Relaxed structures from a DFT study of one Mn atom on free-standing pristine monolayer InSe

They can include metastable forms and reference structures, such as a clean host or a free molecule. Learned potentials proposed many of the starting structures, and made any amorphous part.

A slab (In32MnSe32, net moment 1 μB), relaxed in r2SCAN+rVV10:
65
Lattice="16.0297 0 0 -8.0149 13.8821 0 0 0 19" pbc="T T F"
Se 13.917 1.127 6.428
Se 2.122 1.226 6.416
Se 7.934 11.49 6.427
Se 10 1.153 6.547
Se 8.005 4.623 6.54
Se 12.002 4.624 6.55
Se -0.041 4.712 6.489
Se -2.01 8.096 6.547
Se 1.996 8.086 6.546
Se 5.998 8.085 6.547
Se 10.004 8.084 6.55
Se -3.956 11.492 6.489
Se -0.015 11.569 6.546
Se 3.998 11.564 6.57
Se 6.004 1.168 6.655
Se 4.012 4.618 6.655
In -0.133 2.373 7.619
In -6.028 12.582 7.619
In 12.001 2.305 7.82
In -2.042 5.799 7.834
In 9.999 5.774 7.831
In -4.015 9.216 7.834
In 3.996 9.243 7.829
In 7.996 9.242 7.82
In -0.002 9.255 7.824
In 1.987 12.723 7.829
In 6.03 12.738 7.804
In 4.029 2.327 7.922
In 8.044 2.335 7.858
In 1.966 5.792 7.857
In 6.043 5.801 7.858
In -2.017 12.691 7.857
Mn 1.653 0.956 8.874
In 8.042 2.336 10.633
In 12.071 2.304 10.612
In -1.996 5.757 10.616
In 1.973 5.777 10.637
In 6.043 5.799 10.633
In 10.013 5.782 10.619
In 4.003 9.245 10.612
In -4.028 9.277 10.616
In -0.001 9.256 10.613
In 8.03 9.304 10.612
In -2.027 12.704 10.637
In 1.992 12.728 10.612
In 6.047 12.747 10.606
In 3.858 2.228 10.817
In 0.24 2.129 10.862
In -6.052 13.028 10.862
Se 4.017 11.575 11.847
Se 14.034 1.142 11.929
Se 6.038 1.153 11.866
Se 10.05 1.16 11.883
Se -0.009 4.587 11.889
Se 8.027 4.636 11.928
Se 12.02 4.62 11.881
Se 4.016 4.654 11.866
Se -2.014 8.093 11.864
Se 1.997 8.099 11.895
Se 6.028 8.125 11.883
Se 10.01 8.102 11.881
Se -4.047 11.583 11.889
Se -0.003 11.564 11.895
Se 8.005 11.584 11.929
Se 2.177 1.258 12.584

A slab (In32MnSe32, net moment 1 μB), relaxed in r2SCAN+rVV10:
65
Lattice="16.0297 0 0 -8.0149 13.8821 0 0 0 19" pbc="T T F"
Se 2.055 1.309 6.425
Se 14.022 1.308 6.426
Se 8.04 11.476 6.415
Se 6.041 1.219 6.546
Se 10.037 1.219 6.545
Se 4.036 4.689 6.543
Se 8.039 4.681 6.536
Se 12.04 4.688 6.543
Se -1.987 8.154 6.544
Se 2.035 8.154 6.544
Se -3.892 11.605 6.488
Se 0.024 11.618 6.544
Se 3.94 11.605 6.488
Se 0.024 4.681 6.568
Se 6.046 8.142 6.649
Se 10.031 8.142 6.65
In -5.87 12.856 7.619
In 5.922 12.853 7.618
In 0.024 2.334 7.801
In 4.034 2.38 7.816
In 8.039 2.378 7.826
In 12.043 2.38 7.816
In -1.986 5.843 7.827
In 2.033 5.843 7.827
In 0.024 9.3 7.822
In -1.949 12.795 7.831
In 1.997 12.794 7.831
In 6.038 5.791 7.853
In 10.039 5.791 7.854
In -3.96 9.325 7.855
In 4.008 9.326 7.855
In 8.038 9.271 7.916
Mn 8.041 12.013 8.874
In 0.024 2.316 10.603
In 3.998 2.32 10.608
In 12.079 2.319 10.608
In 8.039 2.363 10.614
In -1.987 5.835 10.609
In 2.034 5.836 10.61
In 6.039 5.793 10.629
In 10.038 5.793 10.629
In -3.975 9.329 10.635
In 0.023 9.298 10.61
In 4.022 9.329 10.635
In -2.008 12.776 10.613
In 2.056 12.776 10.613
In 8.038 9.473 10.814
In -6.269 12.655 10.864
In 6.319 12.652 10.862
Se 0.024 4.659 11.845
Se 2.011 1.203 11.928
Se 6.029 1.206 11.878
Se 10.048 1.206 11.878
Se 14.067 1.201 11.926
Se 4.017 4.643 11.88
Se 12.06 4.642 11.879
Se 8.039 4.656 11.923
Se -1.976 8.146 11.893
Se 2.024 8.147 11.893
Se 6.017 8.12 11.862
Se 10.059 8.12 11.862
Se -4.014 11.64 11.885
Se 0.024 11.623 11.862
Se 4.062 11.64 11.886
Se 8.04 11.41 12.585

A slab (In32MnSe32, net moment 3 μB), relaxed in r2SCAN+rVV10:
65
Lattice="16.0297 0 0 -8.0149 13.8821 0 0 0 19" pbc="T T F"
Se -3.45 11.269 6.376
Se 8.013 4.649 6.95
Se -1.867 7.978 6.88
Se 0.201 11.538 6.875
Se 5.965 1.18 6.975
Se 10.026 1.176 6.98
Se 0.025 4.64 6.992
Se 4.016 4.597 7.034
Se 12.028 4.643 6.979
Se 2.093 8.067 6.962
Se 6.064 8.143 7.037
Se 9.99 8.153 6.973
Se 4.038 11.571 6.991
Se 1.918 1.162 7.078
Se 8.01 11.674 7.086
Se 14.041 1.167 7.156
In -3.858 9.202 8.044
In -1.852 12.648 8.045
In -5.102 12.264 8.108
In 8 2.335 8.226
In 10.012 5.816 8.227
In 0.074 9.233 8.184
In 3.958 2.284 8.337
In 11.98 2.359 8.305
In -1.986 5.761 8.277
In 2.03 5.789 8.294
In 6.028 5.798 8.261
In 4.035 9.261 8.295
In 8.04 9.346 8.343
In 2.059 12.752 8.275
In -0.024 2.466 8.412
In 5.898 12.696 8.411
Mn -7.311 13.502 8.698
In -4.051 9.371 10.854
In -2.104 12.733 10.854
In 7.997 2.347 11.012
In 6 5.813 11.042
In 10 5.813 11.013
In -0.013 9.284 10.969
In 3.927 2.326 11.129
In 11.991 2.353 11.087
In -2.037 5.836 11.057
In 1.98 5.819 11.083
In 3.983 9.291 11.084
In 7.983 9.35 11.135
In 1.964 12.758 11.056
In 0.032 2.373 11.221
In 5.999 12.698 11.221
In -6.378 12.957 11.171
Se -4.166 11.681 12.105
Se 6.002 1.116 12.219
Se -2.076 8.212 12.203
Se 10.068 8.156 12.224
Se -0.112 11.605 12.206
Se 9.975 1.188 12.33
Se 4.005 4.676 12.337
Se 8.008 4.652 12.306
Se 11.991 4.681 12.332
Se 1.955 8.147 12.32
Se 5.985 8.108 12.339
Se 13.992 1.197 12.372
Se -0.046 4.747 12.397
Se 3.903 11.58 12.397
Se 2.001 1.334 12.617
Se 7.881 11.515 12.624
